Relaxed structures: P42/mnm NiF2(100) on P3121 Te(10-10)

2 cells of NiF2(100) on 1 of Te(10-10), with [010] along [1-210]; the film is strained by −2.7% and −3.3% in the plane and +3.2% along its normal. The learned potential PET-MAD placed the film on the substrate, for up to three pairs of terminations. DFT then relaxed up to 6 Å on each side of the interface, with the rest of the substrate held and the rest of the film rigid, and the same atoms of each slab alone.

The interface (32 F, 16 Ni and 18 Te atoms), relaxed in r2SCAN+rVV10:
66
Lattice="4.4666 0 0 0 5.9503 0 0 0 56" pbc="T T F"
Te 2.749 5.838 6.936
Te 1.069 1.902 7.849
Te 2.817 3.876 8.961
Te 0.573 5.936 10.857
Te 3.282 1.983 11.87
Te 0.592 3.967 12.896
Te 2.826 0 14.712
Te 1.048 1.983 15.738
Te 2.826 3.967 16.764
Te 0.592 0 18.58
Te 3.282 1.983 19.606
Te 0.592 3.967 20.632
Te 2.826 0 22.448
Te 1.048 1.983 23.474
Te 2.782 3.984 24.512
Te 0.464 0.099 26.483
Te 3.205 2.071 27.524
Te 0.437 4.082 28.509
F 2.249 5.822 30.459
F 2.188 2.812 30.555
Ni 3.128 4.323 31.313
Ni 3.08 1.335 31.392
F 4.154 2.827 32.172
F 4.165 5.809 32.164
F 1.909 4.327 32.912
F 1.905 1.341 32.956
Ni 0.889 2.84 33.76
Ni 0.885 5.802 33.766
F 4.364 1.348 34.642
F 4.362 4.32 34.641
F 2.125 2.836 35.305
F 2.123 5.808 35.308
Ni 3.104 1.346 36.182
Ni 3.104 4.322 36.182
F 4.012 2.835 37.105
F 4.012 5.81 37.105
F 1.779 1.349 37.644
F 1.779 4.324 37.644
Ni 0.87 2.835 38.566
Ni 0.87 5.81 38.566
F 4.427 1.345 39.489
F 4.427 4.32 39.489
F 2.195 2.832 40.028
F 2.195 5.807 40.028
Ni 3.104 1.346 40.951
Ni 3.104 4.322 40.951
F 4.012 2.835 41.873
F 4.012 5.81 41.873
F 1.779 1.349 42.412
F 1.779 4.324 42.412
Ni 0.87 2.835 43.334
Ni 0.87 5.81 43.334
F 4.396 1.347 44.215
F 4.396 4.322 44.215
F 2.158 2.833 44.825
F 2.158 5.808 44.825
Ni 3.112 1.346 45.699
Ni 3.112 4.321 45.699
F 4.091 2.833 46.553
F 4.091 5.808 46.553
F 1.912 1.348 47.26
F 1.912 4.323 47.26
Ni 0.829 2.835 48.083
Ni 0.829 5.81 48.083
F 0.18 1.347 49.057
F 0.18 4.322 49.057

The strained slab of P42/mnm NiF2(100) alone (32 F and 16 Ni atoms), relaxed in r2SCAN+rVV10:
48
Lattice="4.4666 0 0 0 5.9503 0 0 0 32" pbc="T T F"
F 2.315 2.833 6.686
F 2.316 5.809 6.686
Ni 3.068 1.346 7.625
Ni 3.068 4.321 7.625
F 4.114 2.833 8.461
F 4.114 5.809 8.459
F 1.858 1.346 9.172
F 1.857 4.321 9.172
Ni 0.857 2.833 10.021
Ni 0.857 5.809 10.021
F 4.348 1.346 10.902
F 4.349 4.321 10.903
F 2.112 2.834 11.54
F 2.111 5.809 11.54
Ni 3.078 1.346 12.422
Ni 3.078 4.321 12.422
F 3.986 2.835 13.344
F 3.986 5.81 13.344
F 1.753 1.349 13.883
F 1.753 4.324 13.883
Ni 0.844 2.835 14.805
Ni 0.844 5.81 14.805
F 4.401 1.345 15.729
F 4.401 4.32 15.729
F 2.168 2.832 16.268
F 2.168 5.807 16.268
Ni 3.078 1.346 17.191
Ni 3.078 4.321 17.191
F 3.986 2.835 18.113
F 3.986 5.81 18.113
F 1.753 1.349 18.652
F 1.753 4.324 18.652
Ni 0.844 2.835 19.574
Ni 0.844 5.81 19.574
F 4.37 1.347 20.455
F 4.37 4.322 20.455
F 2.132 2.833 21.064
F 2.132 5.808 21.064
Ni 3.086 1.346 21.939
Ni 3.086 4.321 21.939
F 4.065 2.833 22.793
F 4.065 5.808 22.793
F 1.886 1.348 23.5
F 1.886 4.323 23.5
Ni 0.802 2.835 24.323
Ni 0.802 5.81 24.323
F 0.154 1.346 25.297
F 0.154 4.322 25.297
